Relaxed structures: Pnma Co2Si(101) on Ia-3 Dy2O3(110)

5 cells of Co2Si(101) on 2 of Dy2O3(110), with [11-1] along [1-1-1]; the film is strained by +4.7% and −2.7% in the plane and −0.8% along its normal. The learned potential PET-MAD placed the film on the substrate, for up to three pairs of terminations. DFT then relaxed up to 6 Å on each side of the interface, with the rest of the substrate held and the rest of the film rigid, and the same atoms of each slab alone.

The strained slab of Pnma Co2Si(101) alone (120 Co and 60 Si atoms), relaxed in r2SCAN+rVV10:
180
Lattice="9.1537 0 0 3.0512 17.2604 0 0 0 24" pbc="T T F"
Si 5.769 0.032 6.614
Si 4.547 3.482 6.616
Si 3.328 6.936 6.615
Si 2.106 10.386 6.616
Si 10.04 13.84 6.615
Co 6.706 2.455 6.908
Co 5.486 5.907 6.908
Co 4.264 9.358 6.908
Co 3.045 12.812 6.909
Co 10.978 16.263 6.908
Si 8.635 1.245 7.228
Co 2.42 2.665 7.221
Co 9.258 3.429 7.202
Si 7.415 4.698 7.228
Co 1.2 6.119 7.221
Co 8.039 6.882 7.203
Si 6.194 8.15 7.228
Co 9.132 9.568 7.221
Co 6.817 10.333 7.202
Si 4.973 11.602 7.228
Co 7.912 13.024 7.221
Co 5.598 13.785 7.203
Si 3.754 15.054 7.228
Co 6.693 16.475 7.221
Co 4.377 17.238 7.202
Co 4.624 1.549 7.725
Co 3.404 5.002 7.724
Co 2.183 8.453 7.726
Co 10.116 11.906 7.724
Co 8.896 15.359 7.726
Co 6.821 0.499 8.581
Co 5.6 3.951 8.581
Co 4.38 7.404 8.581
Co 3.159 10.855 8.581
Co 11.093 14.308 8.582
Si 2.756 0.728 8.778
Si 1.536 4.18 8.777
Si 9.468 7.632 8.779
Si 8.248 11.084 8.776
Si 7.028 14.536 8.778
Co 0.899 1.92 9.016
Co 7.753 2.868 9.023
Co 8.832 5.372 9.016
Co 6.532 6.32 9.023
Co 7.611 8.824 9.016
Co 5.312 9.772 9.022
Co 6.391 12.276 9.016
Co 4.091 13.224 9.023
Co 5.171 15.728 9.016
Co 12.024 16.676 9.022
Co 3.376 2.95 9.358
Co 2.155 6.401 9.358
Co 10.088 9.854 9.358
Co 8.868 13.306 9.358
Co 7.648 16.758 9.359
Si 5.591 1.974 9.723
Si 4.37 5.425 9.722
Si 3.151 8.878 9.723
Si 11.083 12.329 9.722
Si 9.863 15.782 9.723
Si 8.353 1.145 10.399
Si 7.133 4.597 10.399
Si 5.912 8.049 10.399
Si 4.692 11.501 10.399
Si 3.471 14.953 10.399
Co 1.406 0.162 10.719
Co 9.339 3.614 10.719
Co 8.119 7.066 10.72
Co 6.898 10.518 10.719
Co 5.678 13.971 10.719
Co 6.198 0.252 11.068
Co 3.875 1.169 11.074
Co 4.977 3.704 11.068
Co 2.655 4.621 11.074
Co 3.757 7.156 11.068
Co 1.434 8.073 11.073
Co 2.536 10.609 11.068
Co 9.367 11.526 11.074
Co 10.47 14.06 11.068
Co 8.147 14.977 11.073
Si 2.015 2.388 11.244
Si 9.948 5.84 11.244
Si 8.728 9.293 11.244
Si 7.507 12.744 11.244
Si 6.287 16.197 11.244
Co 7.152 2.632 11.577
Co 5.932 6.084 11.577
Co 4.712 9.536 11.577
Co 3.491 12.988 11.577
Co 11.424 16.44 11.577
Co 9.326 1.59 12.428
Co 8.105 5.042 12.428
Co 6.885 8.494 12.428
Co 5.664 11.946 12.428
Co 4.444 15.398 12.428
Si 5.324 1.824 12.756
Si 4.104 5.276 12.756
Si 2.883 8.728 12.756
Si 10.817 12.18 12.756
Si 9.596 15.632 12.756
Co 2.372 0.521 12.939
Co 3.47 3.048 12.931
Co 1.151 3.973 12.939
Co 2.25 6.5 12.931
Co 9.085 7.425 12.939
Co 10.183 9.952 12.931
Co 7.864 10.877 12.939
Co 8.962 13.404 12.931
Co 6.644 14.329 12.939
Co 7.742 16.856 12.931
Co 7.149 0.6 13.267
Co 5.928 4.052 13.267
Co 4.708 7.505 13.267
Co 3.487 10.957 13.267
Co 11.42 14.409 13.267
Si 8.16 3.093 13.586
Si 6.939 6.545 13.586
Si 5.719 9.997 13.586
Si 4.498 13.449 13.586
Si 3.278 16.901 13.586
Si 1.755 2.24 14.273
Si 9.688 5.692 14.273
Si 8.468 9.144 14.273
Si 7.247 12.596 14.273
Si 6.027 16.048 14.273
Co 3.986 1.283 14.652
Co 2.766 4.735 14.652
Co 1.545 8.187 14.652
Co 9.478 11.639 14.652
Co 8.258 15.091 14.652
Co 8.747 1.353 14.966
Co 6.468 2.316 14.989
Co 7.526 4.805 14.966
Co 5.247 5.768 14.989
Co 6.306 8.257 14.966
Co 4.027 9.22 14.989
Co 5.085 11.709 14.966
Co 2.806 12.672 14.989
Co 3.865 15.162 14.966
Co 10.739 16.124 14.989
Si 5.82 0.058 15.198
Si 4.599 3.51 15.198
Si 3.379 6.962 15.198
Si 2.158 10.414 15.198
Si 10.091 13.866 15.198
Co 1.757 0.264 15.431
Co 9.691 3.716 15.431
Co 8.47 7.168 15.431
Co 7.25 10.62 15.431
Co 6.029 14.072 15.431
Co 2.735 2.709 16.271
Co 1.515 6.161 16.271
Co 9.448 9.613 16.271
Co 8.227 13.065 16.271
Co 7.007 16.517 16.271
Si 7.888 2.972 16.728
Si 6.668 6.424 16.728
Si 5.447 9.877 16.728
Si 4.227 13.329 16.728
Si 3.006 16.781 16.728
Co 7.279 0.778 16.786
Co 4.934 1.595 16.766
Co 6.058 4.23 16.786
Co 3.713 5.047 16.766
Co 4.838 7.683 16.786
Co 2.493 8.499 16.766
Co 3.617 11.135 16.786
Co 10.426 11.951 16.766
Co 11.55 14.587 16.786
Co 9.206 15.403 16.766
Co 0.653 1.76 17.078
Co 8.586 5.212 17.078
Co 7.366 8.664 17.078
Co 6.145 12.116 17.078
Co 4.925 15.568 17.078
Si 2.816 0.781 17.369
Si 1.595 4.233 17.369
Si 9.528 7.685 17.369
Si 8.308 11.137 17.369
Si 7.087 14.589 17.369

The interface (120 Co, 80 Dy, 120 O and 60 Si atoms), relaxed in r2SCAN+rVV10:
380
Lattice="9.1537 0 0 3.0512 17.2604 0 0 0 43.2" pbc="T T F"
O 5.145 0.819 6.81
O 5.414 7.994 6.821
O 2.094 9.449 6.81
O 11.516 16.624 6.821
Dy 1.732 5.115 6.854
O 3.921 5.131 6.893
Dy 7.834 13.746 6.854
O 10.023 13.761 6.893
O 8.72 5.513 7.019
O 5.668 14.143 7.019
Dy 4.372 2.923 7.056
O 2.042 3.065 7.143
Dy 7.404 7.255 7.072
Dy 10.474 11.553 7.056
O 8.145 11.695 7.143
Dy 4.353 15.885 7.072
Dy 7.298 1.181 7.232
O 6.482 3.267 7.207
Dy 4.247 9.812 7.232
O 3.431 11.897 7.207
Dy 4.388 6.594 8.436
O 8.396 8.537 8.441
Dy 10.49 15.224 8.436
O 5.345 17.167 8.441
O 2.034 6.392 8.567
O 8.136 15.023 8.567
O 8.664 2.267 8.725
Dy 7.659 4.277 8.691
O 5.612 10.897 8.725
Dy 4.607 12.907 8.691
O 6.594 6.322 8.844
Dy 10.652 8.612 8.757
O 3.543 14.952 8.844
Dy 7.601 17.242 8.757
Dy 1.683 2.012 9.043
Dy 7.786 10.642 9.043
O 6.784 0.093 9.092
O 4.015 2.174 9.082
O 3.733 8.723 9.092
O 10.118 10.804 9.082
O 6.587 3.245 10.506
O 4.064 5.603 10.483
Dy 7.825 7.393 10.457
O 3.535 11.875 10.506
O 10.166 14.234 10.483
Dy 4.774 16.023 10.457
O 8.679 5.253 10.589
O 5.628 13.883 10.589
Dy 7.806 1.363 10.669
Dy 1.725 5.671 10.685
Dy 4.755 9.993 10.669
Dy 7.827 14.301 10.685
O 0.847 0.788 10.844
O 2.048 3.466 10.754
O 9.987 7.826 10.828
O 6.949 9.418 10.844
O 8.15 12.096 10.754
O 6.936 16.456 10.828
Dy 4.392 3.39 10.907
Dy 10.495 12.021 10.907
O 3.904 8.624 12.219
O 10.006 17.254 12.219
Dy 7.431 4.454 12.298
O 6.83 6.708 12.308
Dy 4.38 13.084 12.298
O 3.779 15.338 12.308
O 3.779 1.839 12.451
Dy 1.526 2.158 12.539
Dy 4.577 6.473 12.539
O 9.881 10.47 12.451
Dy 7.628 10.788 12.539
Dy 10.679 15.103 12.539
O 8.427 2.476 12.628
O 5.375 11.106 12.628
O 2.324 6.237 12.77
Dy 1.722 8.491 12.78
O 8.427 14.867 12.77
Dy 7.825 17.121 12.78
O 5.25 4.321 12.859
O 11.353 12.951 12.859
Dy 7.825 0.94 14.167
O 2.199 3.51 14.243
Dy 4.774 9.57 14.167
O 8.301 12.14 14.243
O 0.997 0.856 14.331
O 8.301 5.114 14.253
O 7.099 9.486 14.331
O 5.25 13.744 14.253
Dy 4.38 2.958 14.408
Dy 7.431 7.273 14.408
Dy 10.483 11.589 14.408
Dy 4.38 15.904 14.408
O 9.629 7.698 14.484
O 6.577 16.328 14.484
O 5.628 1.086 14.573
Dy 1.329 5.533 14.648
O 5.106 7.374 14.562
O 2.576 9.716 14.573
Dy 7.431 14.163 14.648
O 11.208 16.004 14.562
O 8.157 2.113 16.045
Dy 1.329 2.297 16.035
O 5.375 4.233 15.956
O 5.106 10.743 16.045
Dy 7.431 10.927 16.035
O 2.324 12.863 15.956
O 2.576 6.612 16.188
O 8.679 15.242 16.188
Dy 4.577 0 16.276
Dy 7.628 4.315 16.276
Dy 1.526 8.63 16.276
Dy 4.577 12.945 16.276
O 3.526 2.018 16.365
O 9.629 10.648 16.365
Dy 4.774 6.334 16.517
O 7.099 6.518 16.507
Dy 10.876 14.964 16.517
O 4.048 15.148 16.507
O 9.881 4.397 16.596
O 6.83 13.028 16.596
Dy 4.774 3.097 17.904
Dy 10.876 11.727 17.904
O 0.997 1.256 17.99
O 9.629 7.545 17.98
O 7.099 9.887 17.99
O 6.577 16.175 17.98
O 5.628 0.932 18.068
Dy 7.825 1.357 18.145
Dy 1.722 5.672 18.145
O 2.576 9.563 18.068
Dy 4.774 9.987 18.145
Dy 7.825 14.302 18.145
O 5.106 7.774 18.221
O 11.208 16.404 18.221
O 6.955 3.516 18.299
O 3.904 5.12 18.31
O 3.904 12.146 18.299
O 10.006 13.75 18.31
Dy 7.431 7.691 18.385
Dy 4.38 16.321 18.385
O 0.848 4.314 19.73
Dy 10.447 8.768 19.75
O 6.947 12.945 19.686
Dy 4.364 0.132 19.765
O 3.763 2.381 19.75
O 9.867 11.017 19.772
O 6.786 6.139 19.934
O 3.781 14.787 19.938
Dy 1.511 2.138 20.023
Dy 4.543 6.491 19.996
Dy 7.623 10.773 19.988
Dy 10.685 15.113 20.003
O 2.295 6.785 20.117
O 8.429 15.422 20.114
O 8.401 1.892 20.248
Dy 4.789 12.823 20.238
Dy 7.831 4.17 20.256
O 8.264 8.598 20.29
O 5.363 10.568 20.261
O 5.227 17.244 20.32
O 5.244 0.767 21.712
Dy 1.718 5.282 21.701
O 5.152 7.878 21.748
O 2.169 9.439 21.682
O 10.183 13.782 21.746
Dy 7.868 13.886 21.667
Dy 4.424 3.007 21.786
O 4.043 5.234 21.823
O 11.364 16.394 21.792
Dy 7.328 7.242 21.918
Dy 10.477 11.598 21.885
Dy 4.378 15.88 21.947
O 2.154 3.108 22.002
O 6.587 3.404 21.966
O 8.134 11.726 21.963
O 3.563 12.046 22.008
O 8.651 5.417 22.1
Dy 4.32 9.921 22.147
O 5.673 14.032 22.069
Dy 7.433 1.183 22.153
O 8.272 8.723 23.092
O 2.329 0.066 23.207
O 8.766 2.383 23.368
O 2.059 6.551 23.544
Dy 4.298 6.77 23.451
Dy 10.597 15.091 23.504
Dy 10.382 8.61 23.565
Dy 7.508 17.006 23.611
Dy 7.627 4.325 23.711
Dy 4.723 12.928 23.73
O 8.292 14.853 23.659
Dy 1.664 2.009 23.808
O 4.296 2.181 23.826
Dy 7.736 10.63 23.795
O 5.518 10.809 23.843
O 6.444 6.266 23.893
O 10.015 10.799 23.864
O 3.606 14.786 23.943
O 3.443 8.998 24.048
O 9.818 17.13 24.007
Si 4.69 2.353 25.421
Co 1.939 6.478 25.602
Si 3.416 9.622 25.605
Co 8.596 13.978 25.605
Si 10.825 13.116 25.739
Si 9.735 16.956 25.703
Co 9.882 10.607 25.793
Co 6.215 6.519 25.887
Co 5.387 10.71 25.89
Si 4.111 5.795 26.037
Co 3.714 14.224 25.975
Co 2.991 3.736 26.134
Si 0.925 4.612 26.147
Co 6.124 13.029 26.245
Co 4.494 0.243 26.266
Co 8.55 6.138 26.253
Si 6.712 15.213 26.349
Co 4.916 16.542 26.258
Co 8.736 0.303 26.377
Co 0.625 2.463 26.439
Co 7.701 3.69 26.396
Si 9.343 8.291 26.408
Co 7.515 9.576 26.372
Si 8 11.816 26.416
Si 2.528 1.4 26.585
Co 5.389 4.137 26.601
Co 2.924 11.551 26.594
Co 10.62 15.134 26.714
Co 6.435 1.613 26.76
Co 3.988 7.869 26.796
Co 1.992 9.161 27.411
Si 5.867 8.796 27.611
Co 9.788 12.597 27.586
Co 8.524 15.898 27.642
Co 4.261 2.221 27.743
Co 2.913 5.598 27.8
Si 4.692 12.334 27.785
Si 3.399 15.797 27.781
Si 7.088 5.421 27.852
Si 8.307 1.97 28.041
Co 10.053 6.776 28.029
Co 7.699 7.618 28.04
Co 7.609 13.603 28.034
Co 5.263 14.561 28.026
Co 8.945 10.224 28.092
Co 6.545 11.068 28.056
Co 1.033 0.725 28.235
Co 2.09 3.251 28.209
Co 9.012 4.253 28.18
Co 6.34 17.021 28.189
Co 5.27 6.576 28.341
Co 4.154 10.093 28.291
Co 2.853 13.576 28.288
Co 10.684 17.027 28.397
Co 6.526 3.261 28.511
Si 11.106 11.109 28.613
Si 5.49 0.68 28.739
Si 4.336 4.199 28.782
Si 3.027 7.657 28.786
Si 9.806 14.502 28.779
Si 9.427 8.452 29.423
Si 2.778 1.543 29.521
Si 1.519 5.024 29.546
Si 8.226 11.886 29.456
Si 6.981 15.281 29.46
Co 8.478 6.008 29.791
Co 7.25 9.411 29.759
Co 6.008 12.86 29.76
Co 4.768 16.258 29.811
Co 0.526 2.537 29.853
Co 4.902 2.418 30.144
Co 3.683 5.913 30.14
Co 4.77 8.41 30.099
Co 2.446 9.402 30.062
Co 3.565 11.854 30.087
Co 10.404 12.754 30.087
Co 11.481 15.33 30.104
Co 9.148 16.214 30.114
Co 7.202 1.516 30.154
Co 5.996 5.01 30.16
Si 9.062 0.286 30.324
Si 6.631 7.216 30.268
Si 5.418 10.631 30.274
Si 4.169 14.072 30.279
Si 7.85 3.772 30.363
Co 1.499 7.014 30.622
Co 9.426 10.406 30.643
Co 8.214 13.834 30.623
Co 3.937 0.011 30.651
Co 2.732 3.513 30.672
Co 1.763 1.093 31.489
Co 9.696 4.545 31.489
Co 8.475 7.997 31.489
Co 7.255 11.449 31.489
Co 6.034 14.901 31.489
Si 5.764 0.859 31.817
Si 4.544 4.311 31.817
Si 3.323 7.763 31.817
Si 2.103 11.215 31.817
Si 10.036 14.667 31.817
Co 8.717 2.162 32.001
Co 6.398 3.087 31.993
Co 7.496 5.614 32.001
Co 5.177 6.539 31.993
Co 6.276 9.066 32.001
Co 3.957 9.991 31.993
Co 5.055 12.518 32.001
Co 2.736 13.443 31.993
Co 3.835 15.97 32.001
Co 10.669 16.895 31.993
Co 3.94 2.082 32.329
Co 2.719 5.535 32.329
Co 10.653 8.987 32.329
Co 9.432 12.439 32.329
Co 8.212 15.891 32.329
Si 1.708 3.042 32.648
Si 9.641 6.494 32.648
Si 8.421 9.946 32.648
Si 7.2 13.398 32.648
Si 5.98 16.85 32.648
Si 0.18 0.443 33.335
Si 8.113 3.895 33.335
Si 6.893 7.347 33.335
Si 5.672 10.799 33.335
Si 4.452 14.251 33.335
Co 7.102 1.4 33.713
Co 5.882 4.852 33.713
Co 4.661 8.304 33.713
Co 3.441 11.756 33.713
Co 11.374 15.208 33.713
Co 2.342 1.33 34.028
Co 1.121 4.782 34.028
Co 9.055 8.234 34.028
Co 7.834 11.686 34.028
Co 6.614 15.138 34.028
Co 4.621 0.367 34.051
Co 3.4 3.819 34.051
Co 2.18 7.271 34.051
Co 10.113 10.723 34.051
Co 8.893 14.175 34.051
Si 5.269 2.625 34.26
Si 4.048 6.077 34.26
Si 2.828 9.529 34.26
Si 10.761 12.981 34.26
Si 9.54 16.433 34.26
Co 9.331 2.419 34.492
Co 8.111 5.871 34.492
Co 6.89 9.323 34.492
Co 5.67 12.776 34.492
Co 4.449 16.228 34.492
Co 7.133 3.426 35.333
Co 5.912 6.878 35.333
Co 4.692 10.33 35.333
Co 3.471 13.782 35.333
Co 11.405 17.234 35.333
Co 6.155 1.088 35.828
Co 3.81 1.904 35.847
Si 1.98 3.163 35.79
Co 4.934 4.54 35.828
Co 2.589 5.357 35.847
Si 9.913 6.615 35.79
Co 3.714 7.992 35.828
Co 10.522 8.809 35.847
Si 8.693 10.067 35.79
Co 2.493 11.444 35.828
Co 9.302 12.261 35.847
Si 7.472 13.519 35.79
Co 10.426 14.896 35.828
Co 8.081 15.713 35.847
Si 6.252 16.971 35.79
Co 1.282 0.923 36.14
Co 9.215 4.375 36.14
Co 7.995 7.827 36.14
Co 6.774 11.279 36.14
Co 5.554 14.731 36.14
Si 8.273 1.902 36.431
Si 7.052 5.354 36.431
Si 5.832 8.806 36.431
Si 4.611 12.258 36.431
Si 3.391 15.71 36.431
